Relaxed surfaces of Ge2TeSe (R-3m)

Miller indices refer to the conventional cell with roughly a = 4.1 Å, c = 20.2 Å. A slab's termination, or an adsorbate's site, needn't be the most stable one. Unless it was free, the lattice is the bulk crystal's, which may come from another functional.

A (10-14) slab (10 Ge, 5 Se and 5 Te atoms), relaxed in r2SCAN with the first 4 atoms held:
20
Lattice="4.0959 0 0 0 8.1784 0 0 0 25.9575" pbc="T T F"
Ge 0 0.079 12.918
Se 2.048 2.038 12.979
Ge 0 3.996 13.04
Te 2.048 6.127 12.979
Te 2.048 1.988 7.131
Ge 0 4.401 7.317
Se 2.048 6.032 7.264
Ge 0 0.119 7.36
Ge 2.048 6.338 9.887
Se 0 8.073 9.934
Ge 2.048 2.087 9.974
Te 0 4.024 10.085
Te 0 0.052 15.873
Ge 2.048 1.989 15.984
Se 0 4.181 16.023
Ge 2.048 5.916 16.07
Ge 0 3.957 18.597
Ge 0 7.853 18.64
Se 2.048 6.223 18.693
Te 2.048 2.088 18.827

A (10-17) slab (28 Ge, 14 Se and 14 Te atoms), relaxed in r2SCAN with the first 26 atoms held:
56
Lattice="4.0959 0 0 0 21.2622 0 0 0 29.8434" pbc="T T F"
Se 2.048 1.173 11.582
Se 0 11.804 11.582
Ge 2.048 9.903 12.057
Ge 0 20.534 12.057
Te 0 7.87 12.696
Te 2.048 18.501 12.696
Ge 2.048 5.836 13.334
Ge 0 16.467 13.334
Se 0 3.935 13.809
Se 2.048 14.566 13.809
Ge 2.048 2.034 14.283
Ge 0 12.665 14.283
Te 0 0 14.922
Te 2.048 10.631 14.922
Ge 0 8.597 15.56
Ge 2.048 19.229 15.56
Se 2.048 6.696 16.035
Se 0 17.327 16.035
Ge 0 4.795 16.509
Ge 2.048 15.426 16.509
Te 2.048 2.762 17.148
Te 0 13.393 17.148
Ge 0 0.728 17.787
Ge 2.048 11.359 17.787
Se 0 9.458 18.261
Se 2.048 20.089 18.261
Se 0 6.534 7.207
Ge 2.048 4.954 7.584
Ge 0 14.882 7.852
Te 2.048 13.052 8.103
Te 0 2.384 8.174
Ge 2.048 0.666 9.022
Ge 0 10.948 9.199
Se 2.048 9.18 9.382
Se 0 19.729 9.492
Ge 0 7.258 9.635
Ge 2.048 18.15 9.913
Te 2.048 5.177 10.388
Te 0 15.742 10.462
Ge 0 3.161 10.82
Ge 2.048 13.862 11.073
Ge 2.048 7.401 18.771
Ge 0 18.101 19.024
Te 0 5.521 19.381
Te 2.048 16.085 19.456
Ge 2.048 3.112 19.931
Ge 0 14.005 20.208
Se 0 1.533 20.351
Se 2.048 12.082 20.462
Ge 0 10.314 20.645
Ge 2.048 20.596 20.822
Te 2.048 8.21 21.741
Te 0 18.878 21.669
Ge 0 6.38 21.991
Ge 2.048 16.308 22.26
Se 0 14.728 22.637

A (21-34) slab (16 Ge, 8 Se and 8 Te atoms), relaxed in r2SCAN with the first 16 atoms held:
32
Lattice="7.0788 0 0 2.3699 10.5743 0 0 0 23.3798" pbc="T T F"
Se 3.539 1.586 9.747
Ge 2.462 4.208 9.72
Te 8.264 6.874 9.747
Ge 6.987 9.54 9.775
Te 0 0 11.042
Se 4.724 5.287 11.042
Ge 3.647 7.908 11.015
Ge 5.802 2.666 11.07
Ge 2.462 1.035 12.31
Te 1.185 3.701 12.337
Se 5.909 8.988 12.337
Ge 6.987 6.367 12.365
Se 4.724 2.114 13.632
Ge 3.647 4.735 13.605
Te 2.37 7.401 13.632
Ge 8.172 10.067 13.66
Te 8.137 9.979 7.165
Se 3.529 4.686 7.38
Ge 2.435 7.594 7.392
Ge 4.541 2.343 7.502
Ge 0.857 0.484 8.426
Te 7.016 3.144 8.41
Se 4.61 8.33 8.484
Ge 5.487 5.81 8.58
Ge 5.147 8.465 14.8
Se 6.024 5.945 14.896
Te 1.248 0.556 14.97
Ge 7.407 3.217 14.954
Ge 3.723 1.358 15.878
Ge 8.199 6.681 15.988
Se 7.104 9.589 16
Te 2.497 4.296 16.215

A (01-12) slab (10 Ge, 5 Se and 5 Te atoms), relaxed in r2SCAN with the first 10 atoms held:
20
Lattice="4.0959 0 0 0 7.0788 0 0 0 31.0473" pbc="T T F"
Se 2.048 1.17 12.18
Te 0 4.709 12.18
Ge 0 2.247 13.817
Ge 2.048 5.986 13.887
Te 2.048 3.524 15.524
Se 0 7.063 15.524
Ge 2.048 1.062 17.16
Ge 0 4.801 17.231
Te 0 2.339 18.867
Se 2.048 5.878 18.867
Ge 0 4.519 7.424
Te 2.048 5.941 8.699
Se 0 2.453 8.784
Ge 2.048 3.454 10.183
Ge 0 0.014 10.783
Ge 0 7.034 20.264
Ge 2.048 3.593 20.864
Te 2.048 1.107 22.348
Se 0 4.595 22.263
Ge 0 2.528 23.624

A (10-17) slab (28 Ge, 14 Se and 14 Te atoms), relaxed in r2SCAN with the first 26 atoms held:
56
Lattice="4.0959 0 0 0 21.2622 0 0 0 29.8434" pbc="T T F"
Te 0 5.523 11.582
Te 2.048 16.154 11.582
Ge 2.048 3.489 12.221
Ge 0 14.121 12.221
Se 0 1.588 12.696
Se 2.048 12.219 12.696
Ge 0 10.318 13.17
Ge 2.048 20.949 13.17
Te 2.048 8.285 13.809
Te 0 18.916 13.809
Ge 0 6.251 14.447
Ge 2.048 16.882 14.447
Se 2.048 4.35 14.922
Se 0 14.981 14.922
Ge 0 2.449 15.396
Ge 2.048 13.08 15.396
Te 2.048 0.415 16.035
Te 0 11.046 16.035
Ge 2.048 9.013 16.674
Ge 0 19.644 16.674
Se 0 7.111 17.148
Se 2.048 17.742 17.148
Ge 2.048 5.21 17.622
Ge 0 15.841 17.622
Te 0 3.177 18.261
Te 2.048 13.808 18.261
Te 0 0.147 7.037
Ge 2.048 19.651 7.654
Ge 0 8.592 7.997
Se 2.048 6.969 8.228
Se 0 17.315 8.302
Ge 2.048 15.73 8.83
Ge 0 4.68 8.985
Te 2.048 2.791 9.34
Te 0 13.389 9.381
Ge 0 0.691 9.729
Ge 2.048 11.683 10.131
Se 2.048 20.071 10.255
Se 0 9.338 10.423
Ge 0 18.19 10.688
Ge 2.048 7.632 10.863
Ge 2.048 1.068 18.981
Ge 0 11.772 19.155
Se 0 20.624 19.421
Se 2.048 9.891 19.588
Ge 2.048 18.279 19.713
Ge 0 8.009 20.114
Te 2.048 5.908 20.503
Te 0 16.573 20.463
Ge 0 4.019 20.858
Ge 2.048 14.231 21.013
Se 0 12.647 21.541
Se 2.048 1.73 21.615
Ge 0 0.108 21.846
Ge 2.048 10.311 22.19
Te 0 8.552 22.807

A (01-12) slab (20 Ge, 10 Se and 10 Te atoms), relaxed in r2SCAN with the first 20 atoms held:
40
Lattice="7.0788 0 0 0 8.1917 0 0 0 31.0473" pbc="T T F"
Te 4.709 0 12.18
Se 1.17 2.048 12.18
Te 4.709 4.096 12.18
Se 1.17 6.144 12.18
Ge 2.247 0 13.817
Ge 2.247 4.096 13.817
Ge 5.986 2.048 13.887
Ge 5.986 6.144 13.887
Se 7.063 0 15.524
Te 3.524 2.048 15.524
Se 7.063 4.096 15.524
Te 3.524 6.144 15.524
Ge 4.801 0 17.231
Ge 1.062 2.048 17.16
Ge 4.801 4.096 17.231
Ge 1.062 6.144 17.16
Te 2.339 0 18.867
Se 5.878 2.048 18.867
Te 2.339 4.096 18.867
Se 5.878 6.144 18.867
Ge 4.614 0.047 7.41
Ge 1.376 2.096 7.488
Te 5.836 6.15 8.737
Se 2.445 0.15 8.766
Te 5.949 2.064 8.762
Se 2.261 3.971 8.938
Ge 6.952 8.104 10.422
Ge 3.304 2.12 10.472
Ge 3.672 6.1 10.514
Ge 0.268 4.127 10.665
Ge 6.78 8.161 20.382
Ge 3.376 6.188 20.533
Ge 3.744 1.976 20.575
Ge 0.096 4.184 20.625
Se 4.787 0.125 22.109
Te 1.099 2.031 22.285
Se 4.603 3.946 22.281
Te 1.212 6.138 22.31
Ge 5.672 2 23.559
Ge 2.434 4.049 23.637

A (0001) slab (8 Ge, 4 Se and 4 Te atoms), relaxed in r2SCAN with the first 6 atoms held:
16
Lattice="4.0959 0 0 0 7.0942 0 0 0 27.6043" pbc="T T F"
Te 0 0 12.029
Te 2.048 3.547 12.029
Ge 0 2.365 13.802
Ge 2.048 5.912 13.802
Se 2.048 1.182 15.365
Se 0 4.729 15.365
Ge 0 0.002 7.342
Se 0 2.181 8.533
Se 2.048 5.994 8.602
Ge 2.048 1.219 9.95
Ge 0 4.787 10.493
Ge 2.048 3.452 16.646
Ge 0 6.974 17.248
Te 0 2.39 18.747
Te 2.048 5.84 18.816
Ge 2.048 1.124 20.116

A (0001) slab (8 Ge, 4 Se and 4 Te atoms), relaxed in r2SCAN with the first 6 atoms held:
16
Lattice="4.0959 0 0 0 7.0942 0 0 0 27.6043" pbc="T T F"
Ge 0 0 12.24
Ge 2.048 3.547 12.24
Se 0 2.365 13.802
Se 2.048 5.912 13.802
Ge 2.048 1.182 15.365
Ge 0 4.729 15.365
Se 0 6.983 7.157
Ge 0 1.95 8.499
Ge 2.048 6.021 8.572
Te 2.048 1.172 10.288
Te 0 4.731 10.588
Te 2.048 3.546 17.016
Te 0 0.01 17.317
Ge 0 2.256 19.032
Ge 2.048 6.327 19.105
Se 2.048 1.294 20.447

A (10-14) slab (14 Ge, 7 Se and 7 Te atoms), relaxed in r2SCAN with the first 12 atoms held:
28
Lattice="4.0959 0 0 0 8.1784 0 0 0 31.7452" pbc="T T F"
Ge 0 0.079 12.918
Se 2.048 2.038 12.979
Ge 0 3.996 13.04
Te 2.048 6.127 12.979
Ge 2.048 2.131 15.812
Te 0 0 15.873
Se 0 4.089 15.873
Ge 2.048 6.048 15.934
Ge 0 4.182 18.705
Te 2.048 2.051 18.766
Se 2.048 6.14 18.766
Ge 0 8.099 18.828
Te 2.048 1.973 7.047
Se 2.048 6.022 7.194
Ge 0 0.099 7.292
Ge 0 4.386 7.265
Ge 2.048 6.344 9.785
Ge 2.048 2.098 9.858
Se 0 8.061 9.855
Te 0 4.017 10.012
Te 0 4.161 21.734
Se 0 0.117 21.891
Ge 2.048 6.08 21.888
Ge 2.048 1.834 21.96
Ge 0 3.792 24.48
Ge 0 8.079 24.453
Se 2.048 2.156 24.551
Te 2.048 6.205 24.699

A (10-14) slab with O added as an adsorbate (12 Ge, 1 O, 6 Se and 6 Te atoms), relaxed in RPBE with the first 16 atoms held:
25
Lattice="-8.3494 0 0 -4.1747 -8.3398 0 0 0 20.2829" pbc="T T F"
Te -10.437 -6.29 5.877
Te -6.262 -6.29 5.877
Ge -8.349 -3.828 6.043
Ge -4.175 -3.828 6.043
Se -6.262 -2.149 6.079
Se -2.087 -2.149 6.079
Ge -8.349 -8.161 6.17
Ge -4.175 -8.161 6.17
Ge -6.262 -2.008 8.83
Ge -2.087 -2.008 8.83
Te -8.349 -4.18 8.891
Te -4.175 -4.18 8.891
Se -8.349 -0.01 8.891
Se -4.175 -0.01 8.891
Ge -10.437 -6.351 8.953
Ge -6.262 -6.351 8.953
Ge -4.176 -0.089 11.591
Se -10.376 -6.281 11.665
Se -6.322 -6.282 11.665
Ge -4.175 -4.731 11.713
Ge -8.35 -4.576 11.716
Te -6.109 -2.178 11.974
Te -2.242 -2.177 11.974
Ge -8.35 -0.84 12.641
O -4.174 -8.018 13.837
